Relaxed point defects in BaCaAl4O8 (Imm2)

Each is one defect in a periodic cell, named by the atoms that it adds and removes. Nearby atoms may have rearranged, and its site needn't be the most stable one. Unless it was free, the lattice is the bulk crystal's, which may come from another functional.

Ca in place of one O atom (Al16Ba4Ca5O31, charge -3, atomic moments summing to 0.4 μB), loosely relaxed in r2SCAN:
56
Lattice="8.1469 0 -5.0009 -8.1469 0 -5.0009 0 9.0287 -5.0009" pbc="T T T"
Ca 0.226 7.733 -12.807
O 1.788 6.157 -12.155
O -1.565 6.155 -11.986
O -1.769 8.965 -12.028
Al 1.889 6.132 -10.373
Ca 4.081 8.987 -10.448
Al -1.634 3.067 -10.224
Al 1.773 3.064 -10.229
Al -1.481 6.085 -10.213
Ca -4.062 9.013 -10.228
O 2.558 4.572 -9.856
O 0.066 3.088 -9.825
O 0.208 5.964 -9.813
O -2.269 4.593 -9.708
O -2.045 7.543 -9.479
O -6.192 7.599 -9.517
O -2.316 1.658 -9.448
O 2.456 7.469 -9.393
O 5.91 7.555 -9.317
Ca -0.013 4.551 -7.888
Al -5.13 7.445 -7.9
Al -2.685 7.39 -7.773
Al 2.194 1.296 -7.727
Al -2.302 1.465 -7.698
Al 2.412 7.475 -7.669
Al 5.617 7.504 -7.607
Ba 3.955 4.433 -7.525
Ba -4.037 4.481 -7.529
O -4 1.428 -7.24
O 3.913 1.802 -7.101
O 1.636 3.035 -7.072
O -2.123 8.982 -7.086
O -6.406 2.894 -6.997
O -1.708 2.945 -6.961
O 6.438 2.882 -6.973
O 1.578 6.116 -6.963
O -1.533 6.154 -7.049
O 4.018 7.327 -7.013
O -3.886 6.878 -6.354
Al 1.621 3.016 -5.322
Al -1.835 6.118 -5.293
Al -1.713 3.043 -5.206
Al 1.515 6.048 -5.195
O 2.297 4.536 -4.75
O -0.033 2.976 -4.701
O -2.468 4.552 -4.739
Ba 0.026 0.089 -4.615
O -0.145 5.954 -4.626
O -5.679 1.64 -4.523
O 2.422 1.674 -4.51
O -2.478 1.659 -4.434
Ca 0.031 4.386 -2.851
Al 2.513 1.523 -2.777
Al -2.622 1.516 -2.688
O 1.764 0.015 -2.299
Ba -0.038 0.351 -0.485

Ca in place of one O atom (Al16Ba4Ca5O31, charge -5, atomic moments summing to 0.3 μB), loosely relaxed in r2SCAN:
56
Lattice="8.1469 0 -5.0009 -8.1469 0 -5.0009 0 9.0287 -5.0009" pbc="T T T"
O 1.918 9.012 -12.062
O 1.612 6.152 -11.971
O -1.749 6.124 -11.941
Al -1.751 6.102 -10.183
Al 1.589 6.165 -10.233
Al -1.8 3.004 -10.126
Al 1.773 2.988 -9.909
O -0.072 2.968 -9.685
O 2.256 4.698 -9.674
O -0.071 6.221 -9.718
O -2.357 4.584 -9.557
O -5.683 7.299 -9.476
O 5.692 7.339 -9.526
O -2.515 7.492 -9.482
O 2.395 7.503 -9.425
Al 3.051 1.725 -7.951
Ca -0.074 4.769 -7.854
Al 5.783 7.532 -7.799
Ca 0.304 1.52 -7.688
Al -5.685 7.497 -7.736
Al 2.476 7.615 -7.672
Al -2.548 7.809 -7.731
Al -2.521 1.491 -7.641
Ba 4.002 4.589 -7.591
O -1.536 0.019 -7.401
O -1.622 2.929 -7.205
Ba -4.029 4.524 -7.221
O 4.144 7.727 -7.211
O -4.142 1.581 -7.106
O -1.581 6.416 -6.983
O -4.084 7.214 -7.046
O 1.69 6.257 -6.914
O 5.988 2.91 -6.813
O -6.375 3.01 -6.723
Ca 3.808 0.17 -5.475
Al 1.657 2.94 -5.54
Al -1.104 3.01 -5.35
Al -1.529 5.957 -5.263
Ba -0.102 8.868 -5.309
Ca -4.093 0.083 -5.24
Al 1.544 5.878 -5.166
O -2.241 1.529 -4.966
O -2.312 4.435 -4.884
Ba 0.095 0.061 -4.734
O -6.157 1.219 -4.454
O 2.297 4.409 -4.54
O 2.329 1.65 -4.36
O 5.627 1.551 -4.419
O -0.009 6.366 -4.422
O -0.472 2.525 -3.645
Al -2.071 1.67 -3.129
O -3.673 0.567 -2.907
Ca 0.066 4.476 -2.763
Al 2.337 1.638 -2.633
O -1.353 0.103 -2.468
O 1.681 0.064 -2.213

Ca in place of one Al atom (Al15Ba4Ca5O32, charge -1), loosely relaxed in r2SCAN:
56
Lattice="8.1469 0 -5.0009 -8.1469 0 -5.0009 0 9.0287 -5.0009" pbc="T T T"
Al 2.345 7.577 -12.748
O -1.661 9.016 -12.191
O 1.615 6.156 -12.029
O -1.714 6.07 -11.946
Al 1.692 2.99 -10.297
Al 1.66 6.023 -10.28
Ca -4.087 9.001 -10.346
Ca 4.113 8.972 -10.339
Al -1.688 3.009 -10.207
Al -1.648 6.027 -10.188
O 2.463 4.514 -9.91
O 0.013 2.961 -9.833
O 0.025 6.072 -9.687
O -2.268 4.519 -9.563
O 2.43 7.379 -9.496
O 5.853 7.419 -9.455
O -2.374 7.458 -9.474
O -5.87 7.608 -9.503
Al 2.362 1.543 -7.852
Ca -0.068 4.507 -7.896
Al -2.404 1.5 -7.679
Al -2.441 7.542 -7.72
Al 2.403 7.513 -7.744
Al 5.762 7.506 -7.698
Ba 4.005 4.558 -7.599
O 1.646 3.059 -7.427
Ba -4.067 4.539 -7.45
O 1.601 0.067 -7.264
O -4.124 7.508 -7.237
O 4.078 7.504 -7.224
O -4.046 1.53 -7.1
O 3.967 1.569 -7.138
O -6.428 2.897 -7.074
O 1.643 8.967 -7.133
O 6.314 2.975 -6.954
O -1.693 6.147 -6.967
O 1.684 6.102 -7.001
O -1.669 2.908 -6.933
Al -1.73 2.968 -5.167
Ca 1.861 3.017 -5.25
Al -1.606 5.994 -5.219
Al 1.747 6.099 -5.229
Ba 8.131 0.034 -5.013
Ba 0.031 0.052 -4.949
O -2.427 4.525 -4.736
O 2.83 4.869 -4.707
O 0.068 5.89 -4.726
O -5.744 1.534 -4.612
O -2.561 1.584 -4.452
O -0.157 2.814 -4.48
O 2.513 1.168 -4.374
O 5.765 1.59 -4.438
Ca -0.054 4.425 -2.823
Al 2.45 1.405 -2.67
Al -2.519 1.54 -2.698
O -1.765 0.04 -2.184

Al in place of one O atom (Al17Ba4Ca4O31, charge +1), loosely relaxed in r2SCAN:
56
Lattice="8.1469 0 -5.0009 -8.1469 0 -5.0009 0 9.0287 -5.0009" pbc="T T T"
Al 0.083 7.057 -12.771
Al -2.493 7.629 -12.685
Al 2.52 7.828 -12.741
O 1.552 6.209 -12.043
O -1.467 6.26 -12.006
Al -1.639 3.03 -10.208
Al 1.708 3.034 -10.224
Al -1.622 6.046 -10.203
Al 1.683 6.054 -10.244
O 2.492 4.558 -9.857
O -2.424 4.548 -9.827
O 0.035 3.05 -9.684
O 0.034 6.039 -9.669
O -5.673 7.437 -9.485
O 2.397 7.453 -9.487
O -2.338 1.606 -9.449
O -2.362 7.423 -9.431
O 5.79 7.499 -9.426
Ca 0.002 4.499 -7.812
Al 2.521 1.427 -7.743
Al -2.477 1.592 -7.701
Al -2.393 7.481 -7.67
Al 2.376 7.48 -7.721
Ba -4.117 4.57 -7.569
Ba 4.062 4.487 -7.521
O 1.657 9.013 -7.29
O -4.142 1.638 -7.222
O 4.033 7.354 -7.155
O 4.133 1.736 -7.091
O 1.686 2.862 -7.067
O -4.048 7.348 -7.099
O -1.995 0.097 -6.951
O -6.516 2.888 -6.988
O 6.562 2.883 -6.96
O -1.773 3.036 -6.997
O -1.574 6.129 -6.882
O 1.603 6.096 -6.933
Ca -4.007 0.041 -5.4
Ca 4.116 0.046 -5.349
Al 1.68 2.953 -5.318
Al -1.701 3.021 -5.245
Al 1.705 6.034 -5.18
Al -1.639 6.061 -5.134
Ba -0.049 0.05 -4.926
O -0.002 2.91 -4.808
O 2.343 4.47 -4.732
O -2.291 4.537 -4.596
O -5.686 1.627 -4.509
O -2.408 1.625 -4.46
O 2.369 1.554 -4.525
O 0.043 6.092 -4.421
Ca 0.005 4.143 -2.908
Al 2.379 1.505 -2.768
Al -2.408 1.534 -2.71
O -1.736 0.003 -2.213
Ba 0.037 0.197 -0.213

Al in place of one O atom (Al17Ba4Ca4O31, charge +3), loosely relaxed in r2SCAN:
56
Lattice="8.1469 0 -5.0009 -8.1469 0 -5.0009 0 9.0287 -5.0009" pbc="T T T"
Ba 0 8.899 -14.533
O -1.705 9.014 -12.247
O 1.705 9.015 -12.248
O -1.927 6.127 -12.01
O 1.925 6.129 -12.013
Al -1.712 5.978 -10.268
Al 1.713 5.977 -10.27
Ba 0.001 8.815 -10.286
Al -1.414 2.948 -10.156
Al 1.415 2.948 -10.157
O 0.001 5.973 -9.92
O -2.297 4.419 -9.738
O 2.303 4.418 -9.747
O -5.647 7.428 -9.484
O -2.316 7.431 -9.501
O 2.317 7.43 -9.501
O 5.647 7.427 -9.483
O -2.255 1.59 -9.41
O 2.256 1.59 -9.41
Ca -0.002 4.613 -7.806
Al -2.224 7.63 -7.764
Al 2.223 7.629 -7.764
Al -5.543 7.586 -7.734
Al 5.543 7.585 -7.732
Al -2.353 1.568 -7.647
Al 2.353 1.569 -7.647
Ba -3.994 4.522 -7.615
Ba 3.992 4.522 -7.617
O -3.879 7.918 -7.286
O 3.878 7.916 -7.285
O -4.007 1.739 -7.044
O 4.006 1.741 -7.043
O -6.751 2.677 -6.98
O 6.749 2.678 -6.98
O -1.674 6.168 -6.963
O 1.673 6.168 -6.963
O -1.515 2.905 -6.856
O 1.515 2.906 -6.856
Ca -4.066 0.028 -5.233
Ca 4.066 0.028 -5.233
Al -1.664 6.063 -5.198
Al 1.664 6.063 -5.199
Al -1.624 2.918 -5.105
Al 1.624 2.919 -5.105
O 0 6.223 -4.654
O -2.133 4.495 -4.575
O 2.135 4.495 -4.575
O -2.583 1.633 -4.429
O 2.583 1.633 -4.429
O 0 2.467 -4.298
Ca -0.001 4.835 -2.824
Al -2.587 1.504 -2.702
Al 2.585 1.503 -2.703
Al -0.001 1.606 -2.589
O -1.349 0.198 -2.444
O 1.348 0.197 -2.445

Al in place of one O atom (Al17Ba4Ca4O31, charge -1), loosely relaxed in r2SCAN:
56
Lattice="8.1469 0 -5.0009 -8.1469 0 -5.0009 0 9.0287 -5.0009" pbc="T T T"
O -1.392 9.027 -12.521
O 1.739 5.814 -12.028
O -1.555 6.093 -11.988
Ca 4.079 9.027 -10.392
Al -1.663 3.076 -10.287
Al 1.709 3.11 -10.299
Al 1.672 6.13 -10.272
Al -1.598 6.117 -10.22
O 0.023 3.113 -9.849
O -2.353 4.592 -9.75
O 2.412 4.6 -9.727
O 0.04 6.164 -9.603
O -5.71 7.325 -9.57
O 5.791 7.361 -9.523
O 2.532 7.442 -9.433
O -2.417 7.48 -9.446
Ca 0.036 4.578 -7.893
Al -2.24 1.54 -7.786
Al 2.138 1.648 -7.806
Al -6.008 7.378 -7.806
Al 5.905 7.486 -7.786
Al -2.647 7.5 -7.702
Al 2.641 7.501 -7.694
Ba -4.071 4.505 -7.586
Ba 4.078 4.523 -7.589
O 3.833 1.542 -7.218
O -4.314 7.485 -7.219
O -3.861 1.515 -7.15
O 4.285 7.511 -7.148
O 1.985 9.027 -7.109
O -6.356 2.898 -7.038
O -1.556 2.934 -6.987
O 6.341 2.915 -7.03
O 1.74 3.212 -7.027
O -1.805 6.112 -7.03
O 1.789 6.128 -7.037
Al 0.457 0 -6.927
Ca -4.109 0 -5.291
Al 1.673 2.897 -5.271
Al 1.709 5.917 -5.297
Al -1.663 5.951 -5.285
Al -1.598 2.909 -5.22
O -2.352 4.434 -4.75
O 0.022 5.915 -4.847
O 2.414 4.427 -4.728
O -5.71 1.703 -4.569
O 0.04 2.863 -4.602
O 5.792 1.665 -4.523
O -2.417 1.546 -4.445
O 2.533 1.585 -4.433
Ba 0.026 0.001 -3.947
Ca 0.035 4.449 -2.891
Al -2.647 1.527 -2.702
Al 2.642 1.525 -2.694
O -2.039 -0.001 -2.086
Ba 0.113 0 -0.136

Al in place of one O atom (Al17Ba4Ca4O31, charge -3), loosely relaxed in r2SCAN:
56
Lattice="8.1469 0 -5.0009 -8.1469 0 -5.0009 0 9.0287 -5.0009" pbc="T T T"
Al 2.19 7.537 -12.775
Al -2.286 7.446 -12.72
Al 0.297 9.025 -12.169
O 1.77 5.903 -12.063
O -1.529 6.004 -11.994
Al 1.72 3.08 -10.277
Al 1.684 6.116 -10.308
Al -1.629 3.042 -10.233
Al -1.577 6.082 -10.246
O 0.047 3.136 -9.791
O 2.439 4.595 -9.782
O -2.321 4.568 -9.723
O 0.062 6.127 -9.628
O -5.655 7.326 -9.55
O 5.813 7.4 -9.498
O -2.386 7.431 -9.442
O 2.502 7.431 -9.447
Ca 0.043 4.552 -7.867
Al 2.189 1.49 -7.774
Al -2.289 1.582 -7.719
Al 2.661 7.395 -7.703
Al -2.561 7.505 -7.704
Ba 4.09 4.41 -7.598
Ba -4.055 4.614 -7.597
O 3.928 1.548 -7.202
O -3.935 2.122 -7.191
O 4.214 6.906 -7.193
O -4.218 7.478 -7.202
O -2.608 0 -7.099
O 1.77 3.123 -7.062
O 2.303 9.028 -7.147
O -6.552 2.838 -7.016
O 6.416 2.89 -6.985
O -1.53 3.022 -6.993
O -1.731 6.137 -6.987
O 1.599 6.188 -7.017
Ca -4.041 0 -5.382
Ca 4.071 -0.001 -5.389
Al 1.683 2.912 -5.308
Al 1.719 5.946 -5.278
Ba 0.18 9.025 -5.272
Al -1.578 2.945 -5.244
Al -1.629 5.985 -5.234
O 2.44 4.432 -4.782
O 0.047 5.889 -4.793
O -2.321 4.46 -4.721
O 0.062 2.902 -4.627
O 5.811 1.627 -4.497
O -5.656 1.699 -4.549
O -2.386 1.597 -4.44
O 2.502 1.596 -4.445
Ba 0.149 0.002 -4.123
Ca 0.043 4.474 -2.867
Al -2.562 1.522 -2.702
Al 2.659 1.632 -2.702
O -1.928 -0.001 -2.135

Al in place of one O atom (Al17Ba4Ca4O31, charge +2, atomic moments summing to 0.5 μB), loosely relaxed in r2SCAN:
56
Lattice="8.1469 0 -5.0009 -8.1469 0 -5.0009 0 9.0287 -5.0009" pbc="T T T"
Al 0.072 7.015 -12.8
Al -2.515 7.634 -12.677
Al 2.549 7.789 -12.727
O -1.414 6.333 -11.996
O 1.534 6.333 -12.009
Al 1.705 3.047 -10.25
Al -1.663 3.047 -10.229
Al -1.618 6.071 -10.195
Al 1.689 6.08 -10.21
O -2.432 4.574 -9.856
O 2.491 4.57 -9.884
O 0.023 3.085 -9.748
O 0.035 6.078 -9.652
O -5.685 7.426 -9.456
O 2.429 7.46 -9.457
O -2.385 7.434 -9.429
O 5.815 7.505 -9.408
Al 2.428 1.429 -7.759
Ca -0.004 4.508 -7.825
Al -2.42 1.573 -7.712
Al -2.381 7.494 -7.667
Al 2.386 7.481 -7.695
Ba -4.09 4.544 -7.581
Ba 4.043 4.461 -7.534
O 1.668 9.019 -7.277
O -4.091 1.541 -7.235
O 4.067 1.577 -7.139
O 1.674 2.874 -7.057
O -4.029 7.406 -7.071
O 4.04 7.353 -7.107
O -1.829 0.07 -7.036
O -6.475 2.89 -7.013
O 6.467 2.888 -6.982
O -1.77 3.042 -7.006
O -1.583 6.131 -6.88
O 1.601 6.097 -6.926
Ca -4.024 0.046 -5.371
Ca 4.113 0.055 -5.297
Al 1.667 2.946 -5.304
Al -1.707 3.016 -5.252
Al 1.71 6.024 -5.179
Al -1.647 6.061 -5.135
Ba -0.054 0.047 -4.784
O -0.014 2.876 -4.792
O 2.323 4.463 -4.712
O -2.265 4.536 -4.576
O 2.379 1.548 -4.529
O -5.74 1.615 -4.517
O -2.443 1.625 -4.483
O 5.812 1.616 -4.466
O 0.044 6.123 -4.404
Ca -0.026 4.092 -2.903
Al 2.419 1.494 -2.772
Al -2.454 1.509 -2.734
O -1.671 0.015 -2.275
Ba 0.015 0.214 -0.253

Al in place of one O atom (Al17Ba4Ca4O31, charge +4, atomic moments summing to 0.3 μB), loosely relaxed in r2SCAN:
56
Lattice="8.1469 0 -5.0009 -8.1469 0 -5.0009 0 9.0287 -5.0009" pbc="T T T"
Ba 0 8.933 -14.513
O -1.909 6.172 -12.036
O 1.909 6.173 -12.036
Al -1.704 5.955 -10.307
Al 1.706 5.955 -10.307
Ba 0.001 8.823 -10.305
Al -1.718 2.954 -10.229
Al 1.719 2.954 -10.229
Ca -4.016 9.008 -10.238
Ca 4.016 9.008 -10.238
O 0.001 5.681 -9.972
O -2.489 4.446 -9.865
O 2.492 4.446 -9.869
O -5.626 7.443 -9.506
O -2.222 7.41 -9.499
O 2.223 7.409 -9.498
O 5.625 7.443 -9.506
O -2.289 1.593 -9.358
O 2.288 1.592 -9.357
Al -5.532 7.613 -7.758
Al -2.195 7.615 -7.762
Al 2.195 7.615 -7.762
Al 5.533 7.612 -7.758
Ca 0 4.602 -7.723
Al -2.387 1.589 -7.589
Al 2.386 1.589 -7.589
Ba -4.029 4.563 -7.609
Ba 4.027 4.563 -7.611
O -3.857 7.965 -7.342
O 3.857 7.963 -7.34
O -1.738 0.006 -7.224
O 1.738 0.007 -7.223
O -4.039 1.782 -6.984
O 4.039 1.783 -6.984
O -1.691 6.14 -6.959
O 1.69 6.14 -6.959
O -6.768 2.635 -6.944
O 6.766 2.635 -6.944
O -1.52 2.922 -6.834
O 1.518 2.922 -6.834
Al -1.657 6.08 -5.19
Al 1.657 6.08 -5.19
Al -1.616 2.921 -5.078
Al 1.616 2.921 -5.077
O 0 6.313 -4.664
O -2.048 4.507 -4.517
O 2.048 4.507 -4.516
O -2.596 1.638 -4.421
O 2.595 1.638 -4.421
O 0 2.43 -4.279
Ca 0 4.867 -2.861
Al -2.596 1.458 -2.706
Al 2.595 1.458 -2.706
Al -0.001 1.562 -2.596
O -1.336 0.184 -2.442
O 1.335 0.183 -2.441

Al in place of one O atom (Al17Ba4Ca4O31, charge -2, atomic moments summing to 0.4 μB), loosely relaxed in r2SCAN:
56
Lattice="8.1469 0 -5.0009 -8.1469 0 -5.0009 0 9.0287 -5.0009" pbc="T T T"
Al 2.245 7.485 -12.761
Al -2.228 7.512 -12.69
Al 0.319 9.027 -12.399
O 1.771 5.879 -12.046
O -1.633 6.004 -11.966
Al 1.727 3.048 -10.256
Al 1.688 6.049 -10.294
Al -1.628 3.007 -10.209
Al -1.616 6.026 -10.212
O 0.052 3.123 -9.787
O 2.465 4.556 -9.755
O -2.351 4.516 -9.688
O 0.046 6.103 -9.658
O -5.661 7.373 -9.545
O 2.453 7.427 -9.502
O 5.846 7.459 -9.468
O -2.407 7.391 -9.437
Ca 0.032 4.544 -7.854
Al 2.245 1.541 -7.761
Al 2.568 7.46 -7.757
Al -2.228 1.516 -7.688
Al -2.557 7.481 -7.703
Ba -4.046 4.513 -7.532
Ba 4.101 4.514 -7.532
O 3.952 1.606 -7.158
O -3.953 1.728 -7.239
O 4.194 7.3 -7.239
O -4.194 7.42 -7.159
O -1.91 9.028 -7.194
O -6.452 2.887 -7.014
O 6.444 2.886 -6.965
O -1.632 3.023 -6.964
O 1.77 3.147 -7.046
O -1.703 6.14 -6.965
O 1.695 6.14 -7.014
O -2.042 0 -6.794
Ca -3.986 0 -5.44
Ca 4.057 -0.001 -5.394
Ba 0.069 9.027 -5.364
Al 1.687 2.978 -5.294
Al 1.727 5.978 -5.255
Al -1.616 3.001 -5.21
Al -1.629 6.019 -5.209
O 2.466 4.47 -4.755
O 0.052 5.904 -4.788
O 0.046 2.925 -4.656
O -2.351 4.512 -4.687
O 2.453 1.6 -4.501
O 5.845 1.569 -4.466
O -5.66 1.653 -4.544
Ba 0.021 -0.001 -4.373
O -2.407 1.637 -4.435
Ca 0.031 4.483 -2.852
Al 2.568 1.568 -2.757
Al -2.557 1.546 -2.701
O 1.954 -0.001 -2.262

Al in place of one Ba atom (Al17Ba3Ca4O32, charge +1), loosely relaxed in r2SCAN:
56
Lattice="8.1469 0 -5.0009 -8.1469 0 -5.0009 0 9.0287 -5.0009" pbc="T T T"
O -1.899 9.017 -12.052
O -1.887 6.096 -11.985
O 1.906 6.096 -11.982
O 1.914 9.017 -12.046
Al -1.667 5.939 -10.25
Ca -3.992 8.993 -10.299
Ca 3.999 8.995 -10.299
Al 1.683 5.939 -10.248
Al -1.698 2.797 -10.137
Al 1.704 2.796 -10.134
O 0.003 2.19 -9.905
O 0.008 5.683 -9.888
O -2.306 4.379 -9.731
O 2.315 4.375 -9.731
O -5.567 7.385 -9.465
O 5.569 7.384 -9.465
O -2.155 7.406 -9.415
O 2.171 7.403 -9.409
Ca 0.003 4.562 -7.751
Al -2.488 1.508 -7.651
Al -5.568 7.558 -7.733
Al -2.175 7.584 -7.666
Al 2.189 7.583 -7.66
Al 5.579 7.557 -7.732
Al 2.497 1.51 -7.65
Ba -3.965 4.58 -7.557
Ba 3.984 4.575 -7.561
O -3.863 7.711 -7.257
O 3.877 7.693 -7.242
O -4.148 1.704 -7.056
O 4.157 1.707 -7.056
O -1.648 2.917 -6.982
O 1.656 2.919 -6.983
O -6.759 2.655 -6.927
O 6.763 2.67 -6.929
O -1.585 6.126 -6.914
O 1.592 6.124 -6.912
Ba 0.002 0.015 -5.262
Al -1.651 3.02 -5.211
Al 1.657 3.022 -5.212
Al -1.64 6.078 -5.134
Al 1.643 6.078 -5.132
O -2.387 4.52 -4.705
O 2.389 4.521 -4.697
O 0.003 2.95 -4.635
O 0.001 6.018 -4.558
O -2.38 1.583 -4.486
O 2.385 1.585 -4.486
O -5.51 1.562 -4.385
O 5.511 1.569 -4.385
Al -2.443 1.511 -2.764
Al 2.453 1.503 -2.765
Ca 0.005 4.618 -2.806
O -1.361 0.149 -2.234
O 1.37 0.144 -2.23
Al 0.002 1.329 -1.608

Al in place of one Ba atom (Al17Ba3Ca4O32, charge +2, atomic moments summing to 0.9 μB), loosely relaxed in r2SCAN:
56
Lattice="8.1469 0 -5.0009 -8.1469 0 -5.0009 0 9.0287 -5.0009" pbc="T T T"
O -1.89 6.082 -11.99
O 1.902 6.082 -11.988
O -1.905 9.017 -12.038
O 1.915 9.018 -12.033
Al -1.677 5.935 -10.255
Al 1.687 5.934 -10.253
Ca -3.977 9.008 -10.31
Ca 3.984 9.011 -10.312
Al -1.687 2.779 -10.143
Al 1.695 2.778 -10.142
O 0.004 2.157 -9.912
O 0.005 5.714 -9.883
O -2.284 4.362 -9.729
O 2.293 4.36 -9.727
O -5.575 7.403 -9.453
O 5.579 7.402 -9.456
O -2.179 7.393 -9.422
O 2.19 7.393 -9.419
Ca 0.004 4.55 -7.771
Al -5.571 7.556 -7.702
Al -2.177 7.582 -7.674
Al 2.189 7.58 -7.671
Al 5.578 7.555 -7.704
Al -2.483 1.509 -7.644
Al 2.492 1.509 -7.642
Ba -3.955 4.567 -7.556
Ba 3.968 4.57 -7.556
O -3.865 7.685 -7.246
O 3.875 7.682 -7.239
O -4.145 1.707 -7.059
O 4.154 1.71 -7.059
O -1.647 2.924 -6.986
O 1.657 2.925 -6.985
O -6.759 2.658 -6.931
O 6.768 2.658 -6.931
O -1.57 6.131 -6.914
O 1.577 6.129 -6.913
Ba 0.004 0.003 -5.257
Al -1.643 3.014 -5.221
Al 1.651 3.015 -5.219
Al -1.631 6.102 -5.149
Al 1.639 6.102 -5.148
O -2.324 4.541 -4.685
O 2.33 4.541 -4.681
O 0.003 2.957 -4.629
O -2.39 1.599 -4.49
O 2.398 1.599 -4.489
O 0.003 6.097 -4.527
O -5.507 1.55 -4.385
O 5.514 1.552 -4.386
Al -2.446 1.509 -2.767
Al 2.455 1.508 -2.766
Ca 0.006 4.606 -2.788
O -1.365 0.143 -2.248
O 1.375 0.141 -2.247
Al 0.006 1.313 -1.622

Al in place of one Ca atom (Al17Ba4Ca3O32, charge +1), loosely relaxed in r2SCAN:
56
Lattice="8.1469 0 -5.0009 -8.1469 0 -5.0009 0 9.0287 -5.0009" pbc="T T T"
Al 2.415 7.48 -12.644
O 1.794 9.009 -12.074
O -1.672 6.124 -12.045
O 1.548 6.142 -11.868
Ca 4.002 8.99 -10.37
Al -1.726 2.961 -10.317
Al -1.726 6.067 -10.316
Al 1.543 3.033 -10.1
Al 1.543 5.995 -10.101
O 2.414 4.514 -9.776
O -2.334 4.514 -9.617
O -2.447 7.449 -9.566
O 5.812 7.416 -9.622
O -0.139 3.186 -9.498
O -0.138 5.843 -9.498
O 2.246 1.58 -9.434
O -5.767 7.442 -9.4
O 2.247 7.449 -9.434
Al -0.928 4.515 -8.328
Al -2.411 1.566 -7.805
Al -2.41 7.463 -7.806
Al 5.816 7.573 -7.849
Al 2.465 1.472 -7.692
Ba 4.009 4.515 -7.679
Al 2.464 7.556 -7.693
O -1.575 0.077 -7.38
O -1.574 8.951 -7.38
O 4.167 1.357 -7.334
Ba -4.288 4.516 -7.268
O 4.166 7.672 -7.334
O -1.613 3.116 -7.196
O -1.612 5.912 -7.196
O -4.034 1.702 -7.147
O -4.032 7.327 -7.148
O 6.475 2.905 -7.045
O -6.6 2.887 -6.866
O 1.919 2.923 -6.922
O 1.918 6.105 -6.923
Ca -4.144 0.039 -5.368
Al -1.613 3.039 -5.36
Al -1.614 5.989 -5.36
Al 1.715 3.014 -5.204
Al 1.714 6.014 -5.204
Ba 0.031 0.059 -5.038
Ba 0.03 8.97 -5.035
O -2.411 4.514 -4.877
O 0.014 2.95 -4.774
O 0.013 6.078 -4.775
O -2.334 1.612 -4.621
O 5.698 1.58 -4.564
O 2.328 4.514 -4.524
O 2.38 1.586 -4.397
Ca 0.05 4.515 -2.941
Al -2.331 1.455 -2.848
Al 2.414 1.548 -2.641
O 1.793 0.018 -2.072

One Ba vacancy (Al32Ba7Ca8O64, charge -2), relaxed in r2SCAN:
111
Lattice="-8.1469 -9.0287 0 8.1469 -9.0287 0 -8.1469 0 10.0017" pbc="T T T"
Ba 0.001 -9.028 0.024
O 0.001 -14.943 0.308
O -2.402 -13.551 0.266
O 2.404 -13.549 0.267
O 0.001 -11.963 0.349
O 0.001 -6.093 0.348
O -2.402 -4.506 0.266
O 2.403 -4.506 0.267
O 0 -3.112 0.309
O -2.379 -10.608 0.543
O 2.379 -10.607 0.543
O -2.378 -7.448 0.543
O 2.38 -7.448 0.543
O -5.658 -10.674 0.554
O 5.657 -10.676 0.554
O -5.656 -7.38 0.554
O 5.66 -7.382 0.553
Ca 0.001 -13.555 2.161
Ca 0.001 -4.501 2.161
Al -2.405 -16.551 2.289
Al -5.74 -10.534 2.289
Al -2.406 -10.542 2.305
Al 2.407 -10.541 2.305
Al -5.739 -7.521 2.29
Al -2.405 -7.515 2.305
Al 2.407 -7.515 2.304
Al -2.406 -1.506 2.289
Ba -4.072 -13.542 2.446
Ba -4.072 -4.514 2.447
O -4.066 -10.599 2.845
O 4.066 -10.598 2.846
O -1.679 -9.028 2.821
O 1.681 -9.027 2.821
O -4.065 -7.457 2.846
O 4.067 -7.458 2.845
O -9.929 -9.029 2.917
O -6.362 -9.027 2.918
O -1.676 -15.13 3.042
O -6.47 -11.954 3.042
O -1.679 -11.978 3.022
O 1.68 -11.977 3.023
O -6.468 -6.1 3.042
O -1.678 -6.079 3.023
O 1.681 -6.078 3.023
O -1.677 -2.927 3.042
Ca -4.106 -9.028 4.641
Ca 4.107 -9.028 4.642
Al -1.664 -15.056 4.799
Al -6.475 -15.038 4.785
Al -6.482 -12.029 4.799
Al -1.671 -12.047 4.784
Al -6.481 -6.027 4.799
Al -1.671 -6.009 4.784
Al -6.475 -3.017 4.785
Al -1.665 -3 4.799
Ba -8.146 -9.028 4.97
Ba 0 -9.028 5.183
O -2.401 -13.552 5.304
O -5.745 -13.533 5.305
O -8.147 -12.017 5.338
O 0 -12.007 5.319
O -8.146 -6.039 5.338
O 0.001 -6.049 5.319
O -5.745 -4.523 5.306
O -2.402 -4.504 5.304
O -5.726 -16.443 5.509
O -5.776 -10.608 5.549
O -2.421 -10.642 5.508
O -10.517 -7.448 5.55
O -5.776 -7.448 5.549
O -2.421 -7.414 5.508
O -5.726 -1.613 5.51
O -10.517 -10.608 5.55
Ca -8.146 -13.565 7.196
Ca -8.146 -4.492 7.196
Al -5.723 -16.542 7.275
Al -10.541 -10.535 7.307
Al -5.751 -10.535 7.306
Al -2.422 -10.543 7.274
Al -10.541 -7.521 7.307
Al -5.751 -7.521 7.306
Al -2.421 -7.514 7.274
Al -5.724 -1.514 7.276
Ba -4.073 -13.543 7.563
Ba -4.073 -4.514 7.564
O -1.706 -9.029 7.673
O 1.71 -9.028 7.679
O -12.206 -10.578 7.83
O -4.087 -10.577 7.83
O -9.798 -9.028 7.802
O -6.494 -9.028 7.802
O -12.205 -7.478 7.83
O -4.086 -7.479 7.83
O -6.435 -15.113 8.016
O -9.813 -11.954 8.044
O -6.479 -11.953 8.044
O -1.71 -11.972 8.015
O -9.813 -6.103 8.044
O -6.478 -6.102 8.044
O -1.708 -6.086 8.015
O -6.438 -2.942 8.016
Ca -12.305 -9.028 9.681
Ca -3.989 -9.028 9.681
Al -9.791 -15.095 9.785
Al -6.501 -15.094 9.786
Al -9.807 -12.036 9.805
Al -6.486 -12.035 9.805
Al -9.806 -6.021 9.805
Al -6.486 -6.02 9.805
Al -9.792 -2.962 9.785
Al -6.502 -2.961 9.786
